Relaxed crystal structures

SrGeSi5N8 (Cm), relaxed in HSE06:
{"group": "Im", "cell": {"a": 9.321, "b": 7.98, "c": 4.854, "beta": 89.66}, "sites": [["Sr", "2a", 0.5, 0, 0.1], ["Si", "2a", 0.1396, 0, 0.6099], ["Si", "4b", 0.162, 0.2009, 0.1191], ["Si", "4b", 0.8397, 0.2021, 0.1151], ["Ge", "2a", 0.8839, 0, 0.607], ["N", "4b", 0.2021, 0.1791, 0.7674], ["N", "4b", 0.8014, 0.1885, 0.7669], ["N", "2a", 0.1863, 0, 0.2648], ["N", "2a", 0.8135, 0, 0.2491], ["N", "4b", 0.0008, 0.2843, 0.186]]}

BaGeSi5N8 (Cm), relaxed in HSE06:
{"group": "Im", "cell": {"a": 9.396, "b": 8.016, "c": 4.874, "beta": 89.67}, "sites": [["Ba", "2a", 0.5, 0, 0.12], ["Si", "2a", 0.1393, 0, 0.6122], ["Si", "4b", 0.1607, 0.1996, 0.1186], ["Si", "4b", 0.8384, 0.2007, 0.1146], ["Ge", "2a", 0.8823, 0, 0.6097], ["N", "4b", 0.2037, 0.178, 0.7687], ["N", "4b", 0.7967, 0.1866, 0.7688], ["N", "2a", 0.1835, 0, 0.2674], ["N", "2a", 0.8142, 0, 0.252], ["N", "4b", -0.0004, 0.2803, 0.1749]]}

LaGaSi5N8 (Cm), relaxed in HSE06:
{"group": "Im", "cell": {"a": 9.326, "b": 8.064, "c": 4.881, "beta": 89.44}, "sites": [["La", "2a", 0.485, 0, 0.07], ["Si", "2a", 0.1645, 0, 0.6597], ["Si", "4b", 0.1907, 0.2002, 0.1667], ["Si", "4b", 0.8649, 0.1969, 0.155], ["Ga", "2a", 0.9111, 0, 0.6504], ["N", "4b", 0.2419, 0.171, 0.8231], ["N", "4b", 0.8306, 0.1979, 0.8113], ["N", "2a", 0.214, 0, 0.3099], ["N", "2a", 0.8386, 0, 0.2805], ["N", "4b", 0.0278, 0.2839, 0.2301]]}

BaGeSi5N8 (Cc), relaxed in HSE06:
{"group": "Cc", "cell": {"a": 9.382, "b": 9.4, "c": 9.749, "beta": 121.32}, "sites": [["Ba", "4a", 0, 0.5, 0.06], ["Si", "4a", -0.0007, 0.1407, 0.3052], ["Si", "4a", 0.2014, 0.162, 0.1603], ["Si", "4a", 0.7994, 0.16, 0.9589], ["Si", "4a", 0.1988, 0.8397, 0.1567], ["Si", "4a", 0.8001, 0.8376, 0.9579], ["Ge", "4a", 0.0004, 0.8836, 0.3061], ["N", "4a", 0.1784, 0.2047, 0.4724], ["N", "4a", 0.8199, 0.2046, 0.2923], ["N", "4a", 0.1856, 0.7972, 0.4789], ["N", "4a", 0.8157, 0.7971, 0.2948], ["N", "4a", -0.0007, 0.1851, 0.133], ["N", "4a", 0.0004, 0.8157, 0.127], ["N", "4a", 0.2802, -0.0002, 0.2276], ["N", "4a", 0.7195, -0.0013, 0.9472]]}

BaSnSi5N8 (Cm), relaxed in HSE06:
{"group": "Im", "cell": {"a": 9.521, "b": 8.247, "c": 4.953, "beta": 88.99}, "sites": [["Ba", "2a", 0.5, 0, 0.12], ["Si", "2a", 0.1584, 0, 0.663], ["Si", "4b", 0.1629, 0.1925, 0.1685], ["Si", "4b", 0.8358, 0.1977, 0.1578], ["Sn", "2a", 0.8925, 0, 0.6523], ["N", "4b", 0.2146, 0.1727, 0.8249], ["N", "4b", 0.7892, 0.194, 0.8237], ["N", "2a", 0.1921, 0, 0.3184], ["N", "2a", 0.804, 0, 0.2776], ["N", "4b", -0.0004, 0.2631, 0.2182]]}

RaGeSi5N8 (Cm), relaxed in HSE06:
{"group": "Im", "cell": {"a": 9.442, "b": 8.048, "c": 4.886, "beta": 89.68}, "sites": [["Ra", "2a", 0.5, 0, 0.128], ["Si", "2a", 0.1397, 0, 0.6191], ["Si", "4b", 0.1605, 0.1986, 0.1242], ["Si", "4b", 0.8379, 0.1996, 0.1202], ["Ge", "2a", 0.8814, 0, 0.6169], ["N", "4b", 0.2053, 0.1769, 0.7756], ["N", "4b", 0.794, 0.1853, 0.7759], ["N", "2a", 0.1827, 0, 0.2747], ["N", "2a", 0.8144, 0, 0.2594], ["N", "4b", 0.9992, 0.277, 0.1749]]}

RaGeSi5N8 (Pmn21), relaxed in HSE06:
{"group": "Pmn2_1", "cell": {"a": 5.762, "b": 6.996, "c": 9.238}, "sites": [["Ge", "2a", 0, -0.0195, 0.025], ["Ra", "2a", 0, 0.8737, 0.3591], ["Si", "4b", 0.2501, 0.6576, 0.6782], ["Si", "2a", 0, 0.0523, 0.6758], ["Si", "2a", 0, 0.413, 0.4639], ["Si", "2a", 0, 0.4112, 0.9017], ["N", "2a", 0, 0.2001, 0.5366], ["N", "4b", 0.2418, 0.9009, 0.6521], ["N", "4b", 0.2505, 0.4454, 0.0054], ["N", "2a", 0, 0.5753, 0.7625], ["N", "2a", 0, 0.1686, 0.8488], ["N", "2a", 0, 0.4101, 0.2719]]}

SrSnSi5N8 (Pmn21), relaxed in HSE06:
{"group": "Pmn2_1", "cell": {"a": 5.738, "b": 6.859, "c": 9.271}, "sites": [["Sn", "2a", 0, -0.062, 0.025], ["Sr", "2a", 0, 0.8823, 0.3732], ["Si", "4b", 0.2505, 0.6588, 0.6816], ["Si", "2a", 0, 0.0541, 0.6798], ["Si", "2a", 0, 0.4166, 0.4629], ["Si", "2a", 0, 0.4068, 0.9039], ["N", "2a", 0, 0.1926, 0.5296], ["N", "4b", 0.2442, 0.9066, 0.6657], ["N", "4b", 0.2534, 0.4385, 0.0066], ["N", "2a", 0, 0.5715, 0.7641], ["N", "2a", 0, 0.1663, 0.8486], ["N", "2a", 0, 0.4198, 0.2722]]}

SrPbSi5N8 (Pmn21), relaxed in HSE06:
{"group": "Pmn2_1", "cell": {"a": 5.74, "b": 6.845, "c": 9.323}, "sites": [["Pb", "2a", 0, -0.084, 0.025], ["Sr", "2a", 0, 0.8843, 0.3794], ["Si", "4b", 0.2508, 0.6606, 0.6913], ["Si", "2a", 0, 0.0537, 0.6882], ["Si", "2a", 0, 0.4183, 0.4714], ["Si", "2a", 0, 0.4059, 0.9127], ["N", "2a", 0, 0.1917, 0.5364], ["N", "4b", 0.244, 0.908, 0.6795], ["N", "4b", 0.2522, 0.4394, 0.0171], ["N", "2a", 0, 0.5736, 0.7747], ["N", "2a", 0, 0.1706, 0.8527], ["N", "2a", 0, 0.4221, 0.2814]]}

RaGeSi5N8 (Pmn21), relaxed in HSE06:
{"group": "Pmn2_1", "cell": {"a": 8.047, "b": 9.442, "c": 4.886}, "sites": [["Ra", "2a", 0, 0.7562, 0.128], ["Si", "2a", 0, 0.3909, 0.6193], ["Si", "4b", 0.1986, 0.4111, 0.1244], ["Si", "4b", 0.1997, 0.0886, 0.1191], ["Ge", "2a", 0, 0.1327, 0.6161], ["N", "4b", 0.1773, 0.4568, 0.7761], ["N", "4b", 0.1848, 0.0453, 0.7745], ["N", "2a", 0, 0.4369, 0.2755], ["N", "2a", 0, 0.0688, 0.2572], ["N", "4b", 0.2772, 0.2507, 0.1743]]}

BaSnSi5N8 (Pmn21), relaxed in HSE06:
{"group": "Pmn2_1", "cell": {"a": 5.773, "b": 6.928, "c": 9.315}, "sites": [["Sn", "2a", 0, 0.9452, 0.025], ["Ba", "2a", 0, 0.8752, 0.3714], ["Si", "4b", 0.2501, 0.6584, 0.6843], ["Si", "2a", 0, 0.0536, 0.682], ["Si", "2a", 0, 0.4151, 0.4674], ["Si", "2a", 0, 0.4095, 0.9069], ["N", "2a", 0, 0.1965, 0.537], ["N", "4b", 0.2403, 0.9038, 0.6646], ["N", "4b", 0.2512, 0.4427, 0.0108], ["N", "2a", 0, 0.5729, 0.7671], ["N", "2a", 0, 0.1704, 0.8495], ["N", "2a", 0, 0.4142, 0.2766]]}

BaGeSi5N8 (Pmn21), relaxed in HSE06:
{"group": "Pmn2_1", "cell": {"a": 8.015, "b": 9.4, "c": 4.874}, "sites": [["Ba", "2a", 0, 0.7574, 0.126], ["Si", "2a", 0, 0.3904, 0.6192], ["Si", "4b", 0.1996, 0.411, 0.1257], ["Si", "4b", 0.2008, 0.0888, 0.1197], ["Ge", "2a", 0, 0.1334, 0.6152], ["N", "4b", 0.1783, 0.4549, 0.7764], ["N", "4b", 0.1862, 0.0476, 0.7735], ["N", "2a", 0, 0.4375, 0.2751], ["N", "2a", 0, 0.0684, 0.256], ["N", "4b", 0.2805, 0.2507, 0.1805]]}
